Relaxed crystal structures

Ti4C2S3 (P63/mmc), relaxed in r2SCAN:
{"group": "P6_3/mmc", "cell": {"a": 3.209, "c": 28.742}, "sites": [["S", "2d", "1/3", "2/3", 0.75], ["Ti", "4f", "1/3", "2/3", 0.1906], ["C", "4e", 0, 0, 0.1529], ["Ti", "4f", "1/3", "2/3", 0.6091], ["S", "4f", "1/3", "2/3", 0.0569]]}

Ti5Ta2N8 (P-1), relaxed in PBEsol:
{"group": "P-1", "cell": {"a": 5.141, "b": 5.189, "c": 5.979, "alpha": 90.1, "beta": 106.5, "gamma": 99.55}, "sites": [["Ta", "2i", 0.5028, 0.7668, 0.1243], ["Ti", "2i", -0.0055, 0.4997, 0.2421], ["Ti", "2i", 0.4781, 0.2498, 0.3668], ["Ti", "1b", 0, 0, 0.5], ["N", "2i", 0.2517, 0.3806, 0.0633], ["N", "2i", 0.7541, 0.1349, 0.1966], ["N", "2i", 0.2585, 0.8715, 0.3242], ["N", "2i", 0.7512, 0.6201, 0.4377]]}
